Relaxed point defects in MgAl2SiN4 (Pmn21)

Each is one defect in a periodic cell, named by the atoms that it adds and removes. Nearby atoms may have rearranged, and its site needn't be the most stable one. Unless it was free, the lattice is the bulk crystal's, which may come from another functional.

Si in place of one N atom (Al16Mg8N31Si9, charge +6, atomic moments summing to 0.4 μB), loosely relaxed in r2SCAN+rVV10:
64
Lattice="6.3182 5.3239 -4.9755 6.3182 -5.3239 -4.9755 -6.3182 5.3239 -4.9755" pbc="T T T"
Si 6.223 4.382 -12.403
N 7.596 3.553 -11.785
N 4.682 3.567 -11.728
N 3.134 6.459 -11.681
Al 2.797 3.128 -11.097
Si 9.44 1.045 -10.009
Si 3.051 6.287 -9.97
Mg -0.047 0.854 -9.872
Si 3.114 0.913 -9.869
Al 7.88 3.577 -9.928
Al 1.483 8.87 -9.901
Mg 6.303 1.054 -9.757
Al 4.809 3.577 -9.754
N 2.955 4.444 -9.588
N 4.472 1.809 -9.323
N 8.091 1.824 -9.297
N 1.704 1.939 -9.33
N 1.653 7.063 -9.324
N 6.341 4.285 -9.168
N -0.1 9.562 -9.158
Si 1.528 3.622 -8.936
Mg 9.714 -0.476 -7.79
Si 6.322 -0.892 -7.598
Al 4.692 1.755 -7.453
Al -1.575 7.075 -7.461
N 7.858 -1.747 -7.407
Mg 3.08 -0.899 -7.378
Al 7.887 1.84 -7.434
Al -1.601 1.872 -7.426
Si 6.305 4.369 -7.427
Mg -3.199 4.494 -7.408
Al 1.498 7.121 -7.444
Al 1.502 1.661 -7.3
N 1.312 3.598 -7.209
N 6.309 0.765 -7.14
N -0.102 0.769 -7.036
Mg 3.185 4.527 -6.991
N 4.995 -1.766 -6.925
N 4.907 3.506 -6.882
N -0.049 6.123 -6.915
N -1.496 3.593 -6.773
N 7.705 3.588 -6.8
N 3.135 1.051 -6.749
N 3.116 6.532 -6.743
N -3.276 6.573 -6.653
Si -0.072 4.459 -6.579
Al 4.545 -1.87 -5.111
Mg -0.107 0.845 -4.968
Si 3.15 0.919 -5.02
Mg 6.273 0.892 -5.022
Al 4.751 3.5 -5.017
Al -1.787 3.489 -4.909
N 3.161 4.586 -4.783
N 3.177 -0.769 -4.564
N -0.041 4.284 -4.568
N 1.689 1.679 -4.479
N -3.275 4.577 -4.484
N 4.529 1.749 -4.351
Al 1.682 3.514 -4.435
N 4.552 -3.525 -4.339
N -1.847 1.717 -4.345
Al 1.42 1.605 -2.634
Al -1.596 1.742 -2.502
N -0.073 0.746 -2.02

Si in place of one N atom (Al16Mg8N31Si9, charge -2, atomic moments summing to 0.4 μB), loosely relaxed in r2SCAN+rVV10:
64
Lattice="6.3182 5.3239 -4.9755 6.3182 -5.3239 -4.9755 -6.3182 5.3239 -4.9755" pbc="T T T"
Si 6.302 4.159 -12.477
Mg 3.234 4.488 -12.379
N 4.88 3.359 -11.845
N 7.736 3.4 -11.841
N 3.046 6.373 -11.664
Mg 6.308 0.825 -9.957
Si 3.184 0.92 -9.987
Si 9.451 0.921 -10.019
Al 4.762 3.527 -9.982
Al 7.891 3.518 -9.974
Al 1.603 3.591 -9.974
Si 3.17 6.273 -9.952
Mg 0.012 6.179 -9.938
Al 1.605 8.834 -9.929
Mg 0.004 0.842 -9.637
N 3.204 4.55 -9.545
N 4.584 1.748 -9.361
N 8.036 1.719 -9.403
N 1.83 1.834 -9.429
N 1.745 7.055 -9.34
N -0.007 9.431 -9.258
N -0.007 4.228 -9.224
N 6.326 4.152 -9.152
Al -1.967 2.057 -7.62
Si 6.335 -0.919 -7.484
Al 4.81 1.778 -7.493
Al 7.923 1.834 -7.51
Al 1.739 1.905 -7.538
Si 0.01 4.374 -7.468
Mg 3.218 4.475 -7.465
Al -1.594 6.971 -7.495
Al 1.581 7.009 -7.486
Mg 3.091 -0.816 -7.362
Si 6.311 4.356 -7.422
N 6.352 0.787 -7.071
N 0.008 6.071 -7.073
N 4.916 -1.712 -6.861
N 7.736 -1.743 -6.857
Si -0.137 0.878 -6.877
N 1.479 3.65 -6.872
N 3.245 1.155 -6.755
N 4.902 3.54 -6.847
N 7.684 3.563 -6.794
N -1.413 3.707 -6.788
N 3.146 6.343 -6.768
N -3.165 6.311 -6.748
Al 4.695 -1.737 -4.995
Si 3.145 0.985 -5.023
Al 4.714 3.51 -4.98
Al 1.6 3.557 -4.978
Al -1.594 3.555 -4.94
N 3.104 -0.72 -4.67
N 4.526 -3.531 -4.561
Mg 0 0.881 -4.482
N -3.18 4.564 -4.496
N 3.178 4.556 -4.541
N 4.576 1.728 -4.389
N -1.832 1.829 -4.252
N 1.829 1.837 -4.283
N 0.014 4.236 -4.242
Mg 3.105 -0.923 -2.531
Al -1.606 1.815 -2.387
Al 1.615 1.797 -2.417
N 0.004 0.779 -2.119

Si in place of one Mg atom (Al16Mg7N32Si9, charge +2), loosely relaxed in r2SCAN+rVV10:
64
Lattice="6.3182 5.3239 -4.9755 6.3182 -5.3239 -4.9755 -6.3182 5.3239 -4.9755" pbc="T T T"
Si 6.312 4.416 -12.4
Mg 3.146 4.462 -12.363
N 4.923 3.555 -11.836
N 7.702 3.555 -11.838
N 3.173 6.406 -11.693
Si 3.126 0.906 -9.971
Si 9.496 0.905 -9.974
Si -0.006 0.819 -9.928
Al 1.544 3.569 -9.946
Al 4.708 3.571 -9.935
Al 7.915 3.571 -9.936
Mg -0.006 6.186 -9.914
Si 3.145 6.275 -9.941
Al 1.612 8.881 -9.939
Mg 6.311 0.881 -9.838
N 3.124 4.551 -9.522
N 1.522 1.647 -9.402
N 4.457 1.806 -9.319
N 8.168 1.806 -9.319
N 1.734 7.119 -9.324
N -0.008 9.797 -9.272
N -0.006 4.262 -9.197
N 6.312 4.26 -9.162
Si 6.312 -0.949 -7.478
Mg 3.161 -0.861 -7.388
Al -1.549 1.755 -7.415
Al 1.538 1.757 -7.412
Al 4.717 1.764 -7.443
Al 7.905 1.765 -7.443
Si 6.312 4.32 -7.416
Si -0.005 4.379 -7.449
Mg -3.156 4.454 -7.41
Mg 3.146 4.453 -7.411
Al -1.565 7.086 -7.433
Al 1.552 7.087 -7.436
N 6.312 0.77 -7.069
N -0.005 0.767 -6.978
N -0.005 6.081 -6.989
N -1.41 3.528 -6.855
N 1.399 3.53 -6.852
N 4.917 -1.78 -6.841
N 7.708 -1.778 -6.839
N 4.898 3.535 -6.825
N 7.726 3.536 -6.825
N 3.133 1.081 -6.714
N -3.168 6.397 -6.718
N 3.156 6.398 -6.721
Al 4.764 -1.754 -4.972
Si 3.161 0.948 -4.963
Al -1.587 3.544 -4.96
Al 1.577 3.54 -4.958
Al 4.692 3.555 -4.963
Mg -0.006 0.861 -4.916
N 3.181 -0.776 -4.546
N -3.164 4.553 -4.529
N 3.151 4.553 -4.529
N 4.782 -3.677 -4.43
N -1.753 1.758 -4.324
N 1.74 1.754 -4.32
N 4.571 1.793 -4.346
N -0.005 4.239 -4.243
Al -1.601 1.787 -2.454
Al 1.589 1.788 -2.449
N -0.007 0.739 -1.803

Al in place of one Mg atom (Al41Mg19N80Si20, charge +1), relaxed in r2SCAN+rVV10:
160
Lattice="-12.6365 0 0 -6.3182 -5.3239 9.951 -6.3182 10.6479 4.9755" pbc="T T T"
Si -12.636 -0.929 2.495
Mg -9.47 -0.866 2.549
Si -6.318 -0.948 2.477
Mg -3.166 -0.866 2.549
Al -14.192 1.764 2.515
Al -11.08 1.764 2.515
Al -7.898 1.772 2.501
Al -4.737 1.773 2.501
Si -12.637 4.376 2.478
Si -6.318 4.363 2.478
Mg -9.474 4.468 2.549
Mg -3.162 4.468 2.549
N -12.636 0.762 2.947
N -6.318 0.768 2.898
N -12.637 6.08 2.916
N -6.318 6.075 2.91
N -14.041 3.54 3.089
N -11.232 3.54 3.089
N -7.721 3.543 3.103
N -4.915 3.543 3.103
N -9.489 1.079 3.214
N -3.147 1.079 3.214
N -15.8 6.408 3.223
N -9.474 6.407 3.223
Al -14.224 -1.772 4.977
Al -11.049 -1.772 4.977
Al -7.903 -1.772 4.983
Al -4.734 -1.772 4.983
Mg -6.318 0.863 5.025
Si -15.792 0.951 4.966
Si -9.481 0.951 4.966
Al -14.227 3.558 4.982
Al -11.046 3.558 4.982
Al -7.907 3.554 4.986
Al -4.729 3.554 4.986
Mg -12.637 6.187 5.034
Mg -6.318 6.167 5.027
Si -15.802 6.281 4.967
Si -9.472 6.281 4.967
Al -17.356 8.876 4.983
Al -14.22 8.879 4.98
Al -11.052 8.878 4.979
Al -7.917 8.876 4.983
Mg -12.637 0.864 5.064
N -15.795 -0.763 5.39
N -9.478 -0.764 5.39
N -15.798 4.571 5.401
N -9.475 4.571 5.401
N -15.801 9.882 5.405
N -9.471 9.882 5.405
N -17.195 1.776 5.582
N -14.396 1.784 5.591
N -10.877 1.784 5.59
N -8.077 1.776 5.582
N -17.213 7.112 5.592
N -14.4 7.109 5.587
N -10.874 7.108 5.587
N -8.06 7.112 5.592
N -12.637 -1.088 5.707
N -6.318 -1.079 5.709
N -12.637 4.242 5.706
N -6.318 4.237 5.714
N -12.636 9.575 5.708
N -18.954 9.699 5.674
Al -14.207 -3.555 7.471
Al -11.066 -3.555 7.471
Al -17.377 -3.549 7.477
Al -7.896 -3.548 7.477
Si -12.636 -0.956 7.455
Mg -15.792 -0.858 7.51
Mg -9.481 -0.858 7.51
Si -6.318 -0.948 7.451
Al -17.382 1.768 7.468
Al -14.208 1.772 7.476
Al -11.064 1.773 7.476
Al -7.89 1.768 7.468
Si -18.954 4.368 7.459
Si -12.636 4.374 7.451
Mg -15.793 4.464 7.522
Mg -9.479 4.464 7.522
Al -17.388 7.087 7.476
Al -14.209 7.095 7.464
Al -11.063 7.095 7.464
Al -7.885 7.088 7.476
N -12.636 0.756 7.882
N -6.318 0.757 7.886
N -18.954 6.079 7.894
N -12.636 6.088 7.871
N -17.553 -1.782 8.076
N -14.041 -1.783 8.078
N -11.232 -1.783 8.077
N -7.72 -1.782 8.076
N -17.55 3.542 8.076
N -14.034 3.547 8.083
N -11.238 3.548 8.083
N -7.722 3.542 8.076
N -20.35 8.874 8.057
N -17.559 8.874 8.057
N -14.034 8.867 8.077
N -11.238 8.867 8.077
N -15.803 -4.251 8.199
N -9.47 -4.251 8.199
N -15.796 1.076 8.199
N -9.477 1.076 8.199
N -15.794 6.411 8.203
N -9.478 6.411 8.203
Si -15.817 -4.397 9.934
Si -9.456 -4.397 9.934
Si -15.799 0.95 9.944
Si -9.474 0.95 9.944
Si -15.79 6.271 9.947
Si -9.484 6.271 9.948
Al -18.955 -4.481 9.987
Mg -12.636 -4.446 10.02
Al -17.381 -1.762 9.952
Al -14.237 -1.77 9.956
Al -11.037 -1.77 9.956
Al -7.893 -1.762 9.952
Mg -12.637 0.848 10.001
Mg -18.955 0.872 10.004
Al -20.542 3.553 9.958
Al -17.367 3.553 9.958
Al -14.223 3.555 9.965
Al -11.05 3.555 9.965
Mg -18.955 6.182 10.009
Mg -12.637 6.186 9.961
N -15.809 -0.771 10.379
N -9.465 -0.77 10.379
N -15.794 4.563 10.377
N -9.479 4.563 10.378
N -17.32 -3.613 10.524
N -7.953 -3.613 10.524
N -14.448 -3.541 10.571
N -10.825 -3.541 10.571
N -20.713 1.779 10.567
N -17.197 1.779 10.567
N -14.39 1.774 10.564
N -10.884 1.774 10.564
N -20.718 7.103 10.564
N -17.192 7.103 10.564
N -14.377 7.094 10.578
N -10.897 7.093 10.578
N -18.955 -1.076 10.682
N -12.637 -1.102 10.681
N -18.955 4.243 10.69
N -12.637 4.273 10.713
Al -20.526 1.768 12.449
Al -17.384 1.768 12.449
Al -14.205 1.76 12.444
Al -11.069 1.76 12.444
Si -18.955 4.373 12.435
Si -12.637 4.357 12.455
Mg -22.111 4.452 12.484
Mg -15.798 4.452 12.484
N -18.955 6.086 12.872
N -12.637 6.076 13.009
N -20.358 3.545 13.052
N -17.551 3.545 13.052
N -14.038 3.539 13.061
N -11.234 3.539 13.061

Si in place of one Al atom (Al39Mg20N80Si21, charge +1), relaxed in r2SCAN+rVV10:
160
Lattice="-12.6365 0 0 -6.3182 -5.3239 9.951 -6.3182 10.6479 4.9755" pbc="T T T"
Si -12.604 -0.951 2.471
Mg -9.475 -0.878 2.549
Si -6.321 -0.95 2.48
Mg -3.161 -0.861 2.542
Al -14.209 1.785 2.49
Si -11.06 1.772 2.491
Al -7.888 1.785 2.498
Al -4.748 1.77 2.5
Si -12.653 4.36 2.47
Si -6.317 4.374 2.48
Mg -9.47 4.469 2.548
Mg -3.167 4.464 2.546
N -12.531 0.818 2.893
N -6.335 0.763 2.919
N -12.615 6.055 2.922
N -6.315 6.083 2.913
N -11.239 3.435 3.071
N -14.037 3.542 3.106
N -7.726 3.546 3.102
N -4.92 3.542 3.104
N -9.574 1.123 3.193
N -3.145 1.08 3.222
N -15.792 6.401 3.225
N -9.476 6.402 3.222
Al -14.225 -1.761 4.991
Al -11.052 -1.774 4.987
Al -7.901 -1.769 4.983
Al -4.73 -1.768 4.98
Mg -6.316 0.857 5.038
Si -15.793 0.951 4.971
Si -9.503 0.957 4.984
Al -11.049 3.543 5.005
Al -14.229 3.556 4.992
Al -7.907 3.562 4.983
Al -4.732 3.556 4.986
Mg -12.633 6.189 5.042
Mg -6.318 6.186 5.031
Si -15.794 6.274 4.97
Si -9.479 6.281 4.968
Al -17.362 8.874 4.978
Al -14.218 8.874 4.984
Al -11.047 8.88 4.983
Al -7.905 8.882 4.983
Mg -12.635 0.865 5.062
N -15.798 -0.758 5.404
N -9.48 -0.749 5.378
N -15.796 4.563 5.402
N -9.488 4.562 5.387
N -15.794 9.89 5.418
N -9.475 9.888 5.404
N -17.196 1.779 5.586
N -14.39 1.778 5.588
N -10.888 1.78 5.607
N -8.088 1.776 5.562
N -17.197 7.106 5.589
N -14.392 7.103 5.59
N -10.878 7.108 5.591
N -8.075 7.109 5.591
N -12.634 -1.075 5.712
N -6.315 -1.084 5.716
N -12.632 4.242 5.702
N -6.323 4.244 5.71
N -18.945 9.584 5.711
N -12.636 9.571 5.712
Al -17.391 -3.553 7.461
Al -11.07 -3.556 7.474
Al -7.894 -3.555 7.47
Al -14.214 -3.55 7.481
Si -6.322 -0.952 7.46
Mg -15.8 -0.86 7.52
Si -12.636 -0.948 7.461
Mg -9.481 -0.86 7.516
Al -17.384 1.774 7.47
Al -14.209 1.771 7.476
Al -11.067 1.773 7.494
Al -7.893 1.771 7.463
Si -18.957 4.376 7.456
Si -12.634 4.375 7.455
Mg -15.796 4.465 7.522
Mg -9.474 4.477 7.521
Al -17.38 7.086 7.47
Al -14.207 7.092 7.472
Al -11.063 7.1 7.472
Al -7.879 7.112 7.473
N -12.638 0.762 7.891
N -6.32 0.761 7.881
N -18.955 6.089 7.892
N -12.633 6.086 7.883
N -17.558 -1.789 8.096
N -14.041 -1.775 8.081
N -11.235 -1.779 8.077
N -7.725 -1.779 8.075
N -17.555 3.547 8.076
N -14.036 3.547 8.073
N -7.724 3.545 8.071
N -11.23 3.552 8.076
N -20.336 8.91 8.079
N -17.542 8.869 8.077
N -14.04 8.873 8.078
N -11.236 8.876 8.076
N -15.817 -4.23 8.233
N -9.479 -4.242 8.203
N -15.798 1.08 8.201
N -9.474 1.079 8.198
N -15.794 6.406 8.2
N -9.468 6.423 8.199
Si -9.477 -4.376 9.946
Si -15.797 0.956 9.946
Si -9.473 0.95 9.946
Si -15.796 6.277 9.945
Si -9.476 6.283 9.943
Mg -18.959 -4.458 9.994
Mg -12.632 -4.462 10.007
Si -15.783 -4.383 9.969
Al -17.363 -1.753 9.967
Al -14.225 -1.763 9.96
Al -11.047 -1.77 9.961
Al -7.915 -1.771 9.952
Mg -18.956 0.867 9.999
Mg -12.636 0.863 10.011
Al -20.543 3.555 9.959
Al -17.367 3.558 9.959
Al -14.224 3.559 9.959
Al -11.045 3.561 9.961
Mg -18.958 6.185 10.013
Mg -12.638 6.185 10.001
N -15.8 -0.76 10.389
N -9.476 -0.762 10.379
N -15.795 4.568 10.376
N -9.475 4.574 10.377
N -14.397 -3.541 10.577
N -10.877 -3.546 10.569
N -8.068 -3.547 10.569
N -20.706 1.777 10.567
N -17.201 1.78 10.564
N -14.394 1.781 10.564
N -10.876 1.782 10.559
N -20.715 7.113 10.573
N -17.199 7.106 10.567
N -14.393 7.108 10.565
N -10.881 7.106 10.565
N -17.193 -3.539 10.677
N -18.956 -1.088 10.685
N -12.638 -1.083 10.686
N -18.955 4.244 10.687
N -12.635 4.248 10.689
Al -20.521 1.761 12.449
Al -17.378 1.771 12.444
Al -14.203 1.771 12.446
Al -11.061 1.77 12.443
Si -18.956 4.371 12.432
Si -12.634 4.372 12.433
Mg -22.112 4.466 12.494
Mg -15.795 4.463 12.493
N -18.963 6.082 12.868
N -12.634 6.087 12.87
N -20.356 3.538 13.055
N -17.552 3.543 13.052
N -14.035 3.546 13.055
N -11.229 3.546 13.052

Mg in place of one Al atom (Al39Mg21N80Si20, charge -1), relaxed in r2SCAN+rVV10:
160
Lattice="-12.6365 0 0 -6.3182 -5.3239 9.951 -6.3182 10.6479 4.9755" pbc="T T T"
Si -12.669 -0.962 2.488
Si -6.312 -0.952 2.479
Mg -3.15 -0.857 2.547
Mg -9.478 -0.849 2.533
Al -14.213 1.761 2.499
Mg -11.072 1.766 2.507
Al -7.878 1.759 2.489
Al -4.746 1.773 2.488
Si -12.625 4.394 2.486
Si -6.318 4.375 2.479
Mg -9.475 4.464 2.534
Mg -3.15 4.466 2.54
N -12.76 0.692 2.944
N -6.294 0.757 2.901
N -12.663 6.119 2.898
N -6.321 6.086 2.912
N -14.037 3.549 3.096
N -7.711 3.545 3.101
N -4.911 3.55 3.095
N -11.224 3.682 3.136
N -3.178 1.088 3.223
N -15.8 6.411 3.219
N -9.476 6.413 3.222
N -9.36 1.024 3.257
Al -14.223 -1.777 4.972
Al -11.044 -1.765 4.98
Al -7.912 -1.768 4.98
Al -4.729 -1.77 4.986
Mg -12.639 0.856 5.005
Si -9.449 0.943 4.96
Mg -6.323 0.867 5.019
Si -15.798 0.955 4.964
Al -7.906 3.547 4.984
Al -14.219 3.554 4.975
Al -11.044 3.569 4.969
Al -4.728 3.554 4.978
Mg -12.637 6.177 5.015
Mg -6.318 6.184 5.03
Si -15.796 6.277 4.964
Si -9.474 6.27 4.966
Al -17.369 8.882 4.985
Al -14.228 8.882 4.98
Al -11.046 8.876 4.982
Al -7.907 8.875 4.983
N -15.791 -0.758 5.394
N -9.476 -0.77 5.426
N -15.795 4.567 5.398
N -9.463 4.569 5.417
N -15.796 9.886 5.383
N -9.478 9.891 5.398
N -17.201 1.781 5.59
N -14.398 1.783 5.591
N -10.872 1.78 5.568
N -8.063 1.786 5.618
N -17.197 7.102 5.588
N -14.392 7.102 5.585
N -10.88 7.099 5.584
N -8.074 7.099 5.585
N -12.637 -1.088 5.71
N -6.322 -1.074 5.701
N -12.641 4.243 5.721
N -6.313 4.243 5.71
N -18.961 9.552 5.709
N -12.634 9.563 5.707
Si -6.315 -0.947 7.449
Al -11.063 1.767 7.447
Al -17.375 -3.554 7.494
Al -14.197 -3.557 7.458
Al -11.06 -3.552 7.467
Al -7.884 -3.552 7.47
Si -12.636 -0.953 7.45
Mg -15.789 -0.859 7.513
Mg -9.474 -0.861 7.524
Al -17.384 1.766 7.47
Al -14.205 1.771 7.466
Al -7.884 1.771 7.482
Si -18.951 4.369 7.455
Si -12.638 4.371 7.458
Mg -9.479 4.45 7.519
Mg -15.794 4.462 7.514
Al -17.387 7.099 7.471
Al -14.204 7.093 7.469
Al -11.067 7.087 7.468
Al -7.899 7.069 7.468
N -12.634 0.758 7.884
N -6.316 0.761 7.895
N -18.953 6.076 7.883
N -12.638 6.08 7.895
N -17.546 -1.761 8.053
N -14.036 -1.782 8.071
N -11.232 -1.779 8.075
N -7.715 -1.778 8.077
N -17.548 3.542 8.076
N -14.04 3.543 8.08
N -11.238 3.536 8.076
N -7.715 3.546 8.082
N -20.375 8.819 8.072
N -17.561 8.866 8.076
N -14.032 8.862 8.073
N -11.228 8.861 8.076
N -15.767 -4.259 8.161
N -9.474 -4.243 8.193
N -15.792 1.084 8.194
N -9.48 1.084 8.197
N -15.795 6.403 8.195
N -9.488 6.385 8.199
Si -15.8 -4.366 9.914
Si -9.477 -4.368 9.94
Al -17.371 -1.776 9.946
Si -15.794 0.95 9.939
Si -9.483 0.955 9.939
Si -15.795 6.274 9.941
Si -9.479 6.27 9.946
Mg -18.954 -4.467 10.018
Mg -12.638 -4.464 10.004
Al -14.225 -1.773 9.955
Al -11.048 -1.766 9.955
Al -7.899 -1.765 9.963
Mg -18.956 0.862 10.013
Mg -12.637 0.862 10
Al -11.05 3.549 9.955
Al -20.543 3.558 9.958
Al -17.365 3.552 9.958
Al -14.226 3.553 9.958
Mg -18.951 6.185 9.998
Mg -12.633 6.187 10.015
N -17.206 -3.547 10.427
N -15.789 -0.756 10.363
N -9.479 -0.754 10.373
N -15.796 4.563 10.377
N -9.48 4.557 10.375
N -14.388 -3.545 10.55
N -10.881 -3.54 10.556
N -8.082 -3.538 10.559
N -20.72 1.786 10.559
N -17.195 1.78 10.564
N -14.392 1.78 10.564
N -10.884 1.778 10.568
N -20.707 7.096 10.555
N -17.197 7.102 10.56
N -14.394 7.101 10.561
N -10.877 7.103 10.57
N -18.955 -1.069 10.683
N -12.635 -1.076 10.684
N -18.953 4.244 10.684
N -12.637 4.24 10.682
Al -20.534 1.784 12.441
Al -17.39 1.768 12.448
Al -14.21 1.772 12.446
Al -11.072 1.772 12.448
Si -18.952 4.376 12.43
Si -12.639 4.375 12.428
Mg -22.115 4.461 12.492
Mg -15.796 4.464 12.495
N -18.943 6.085 12.859
N -12.641 6.08 12.855
N -14.04 3.546 13.048
N -11.238 3.546 13.049
N -20.357 3.554 13.047
N -17.551 3.547 13.051

Al in place of one Si atom (Al41Mg20N80Si19, charge -1), relaxed in r2SCAN+rVV10:
160
Lattice="-12.6365 0 0 -6.3182 -5.3239 9.951 -6.3182 10.6479 4.9755" pbc="T T T"
Si -12.636 -0.95 2.478
Si -6.318 -0.954 2.479
Mg -9.475 -0.876 2.538
Mg -3.161 -0.876 2.537
Al -14.223 1.773 2.499
Al -11.049 1.774 2.498
Al -7.893 1.765 2.496
Al -4.743 1.765 2.496
Al -12.637 4.383 2.482
Si -6.319 4.367 2.481
Mg -9.489 4.462 2.539
Mg -3.147 4.462 2.539
N -12.636 0.751 2.904
N -6.318 0.756 2.912
N -6.319 6.081 2.91
N -12.637 6.2 2.932
N -14.122 3.493 3.13
N -11.15 3.494 3.129
N -7.721 3.543 3.099
N -4.916 3.543 3.099
N -9.462 1.043 3.221
N -3.174 1.043 3.221
N -15.796 6.415 3.224
N -9.479 6.415 3.224
Al -14.225 -1.769 4.98
Al -11.049 -1.77 4.98
Al -7.907 -1.773 4.986
Al -4.731 -1.773 4.986
Si -15.797 0.939 4.965
Mg -12.636 0.872 5.017
Si -9.476 0.939 4.965
Mg -6.318 0.863 5.031
Al -14.236 3.541 4.968
Al -11.037 3.541 4.967
Al -7.912 3.557 4.98
Al -4.724 3.557 4.981
Mg -12.637 6.182 5.001
Mg -6.319 6.182 5.027
Si -15.796 6.276 4.968
Si -9.478 6.277 4.968
Al -17.368 8.88 4.98
Al -14.226 8.882 4.977
Al -11.047 8.882 4.976
Al -7.906 8.88 4.98
N -15.796 -0.771 5.405
N -9.479 -0.771 5.404
N -15.803 4.573 5.418
N -9.47 4.573 5.418
N -15.798 9.888 5.398
N -9.475 9.888 5.398
N -17.196 1.779 5.583
N -14.4 1.763 5.6
N -10.873 1.764 5.599
N -8.077 1.779 5.584
N -17.203 7.107 5.587
N -14.397 7.11 5.59
N -10.878 7.109 5.59
N -8.071 7.107 5.587
N -12.637 -1.078 5.708
N -6.319 -1.08 5.703
N -12.637 4.235 5.707
N -6.319 4.242 5.709
N -18.955 9.567 5.707
N -12.637 9.568 5.709
Si -12.637 4.367 7.446
Al -17.383 -3.552 7.466
Al -14.21 -3.551 7.469
Al -11.064 -3.551 7.469
Al -7.891 -3.552 7.466
Si -6.319 -0.951 7.455
Mg -15.796 -0.858 7.52
Si -12.637 -0.95 7.455
Mg -9.478 -0.858 7.52
Al -17.386 1.768 7.467
Al -14.209 1.765 7.471
Al -11.064 1.765 7.47
Al -7.887 1.769 7.467
Si -18.955 4.371 7.453
Mg -15.794 4.46 7.518
Mg -9.479 4.461 7.518
Al -17.385 7.09 7.467
Al -14.204 7.089 7.466
Al -11.07 7.089 7.466
Al -7.889 7.091 7.467
N -12.637 0.758 7.894
N -6.319 0.765 7.878
N -18.955 6.082 7.886
N -12.637 6.077 7.887
N -17.544 -1.783 8.049
N -7.73 -1.783 8.049
N -14.039 -1.778 8.074
N -11.235 -1.778 8.074
N -17.553 3.545 8.074
N -14.038 3.54 8.076
N -11.235 3.54 8.076
N -7.72 3.545 8.075
N -20.355 8.862 8.074
N -17.554 8.862 8.074
N -14.035 8.861 8.078
N -11.238 8.861 8.078
N -15.796 -4.242 8.192
N -9.478 -4.242 8.192
N -15.798 1.084 8.198
N -9.475 1.084 8.198
N -15.796 6.404 8.194
N -9.478 6.404 8.195
Si -15.797 -4.371 9.94
Si -9.477 -4.371 9.94
Al -17.381 -1.765 9.946
Al -7.893 -1.765 9.946
Si -15.797 0.954 9.944
Si -9.477 0.954 9.944
Si -15.796 6.274 9.938
Si -9.479 6.274 9.938
Mg -18.955 -4.451 10.018
Mg -12.637 -4.461 10.005
Al -14.228 -1.767 9.959
Al -11.045 -1.767 9.958
Mg -18.956 0.859 10.022
Mg -12.637 0.858 10.009
Al -20.543 3.556 9.957
Al -17.368 3.555 9.957
Al -14.223 3.553 9.955
Al -11.052 3.553 9.955
Mg -18.955 6.187 10.004
Mg -12.637 6.181 10
N -15.792 -0.756 10.365
N -9.482 -0.756 10.365
N -15.793 4.566 10.372
N -9.481 4.566 10.372
N -17.193 -3.549 10.554
N -14.392 -3.545 10.561
N -10.882 -3.545 10.561
N -8.081 -3.549 10.555
N -18.956 -1.074 10.58
N -20.722 1.793 10.562
N -17.189 1.792 10.562
N -14.39 1.782 10.564
N -10.885 1.782 10.564
N -20.713 7.103 10.561
N -17.198 7.102 10.561
N -14.392 7.096 10.558
N -10.882 7.095 10.557
N -12.637 -1.082 10.686
N -18.955 4.25 10.683
N -12.637 4.244 10.687
Al -14.211 1.769 12.447
Al -11.064 1.768 12.447
Si -18.955 4.388 12.431
Si -12.637 4.375 12.432
Al -20.512 1.792 12.452
Al -17.399 1.791 12.452
Mg -22.118 4.47 12.49
Mg -15.792 4.469 12.49
N -18.955 6.099 12.861
N -12.637 6.084 12.862
N -14.039 3.547 13.048
N -11.235 3.547 13.048
N -20.367 3.581 13.049
N -17.543 3.581 13.049
